Relaxed structures: WS2 on ZrSe2

In the stack, the two sheets are strained by up to about 3% to share a cell.

The stack (S8Se6W4Zr3), relaxed in r2SCAN+rVV10:
21
Lattice="6.4622 0 0 -3.2311 5.5964 0 0 0 23.6726" pbc="T T F"
Se -1.077 1.866 6.972
Se 2.154 3.732 6.972
Se -1.077 5.595 6.971
Zr 0 0 8.568
Zr 3.231 1.865 8.565
Zr 0 3.731 8.567
Se 4.305 0.002 10.161
Se 1.081 1.865 10.157
Se 4.307 3.73 10.162
S 0.305 2.037 13.571
S 3.54 2.034 13.562
S -1.304 4.837 13.564
S 1.928 4.831 13.567
W 0.311 0.17 15.11
W 3.542 0.17 15.109
W -1.307 2.97 15.109
W 1.926 2.967 15.11
S 0.31 2.035 16.654
S 3.541 2.035 16.653
S -1.305 4.834 16.653
S 1.927 4.833 16.654
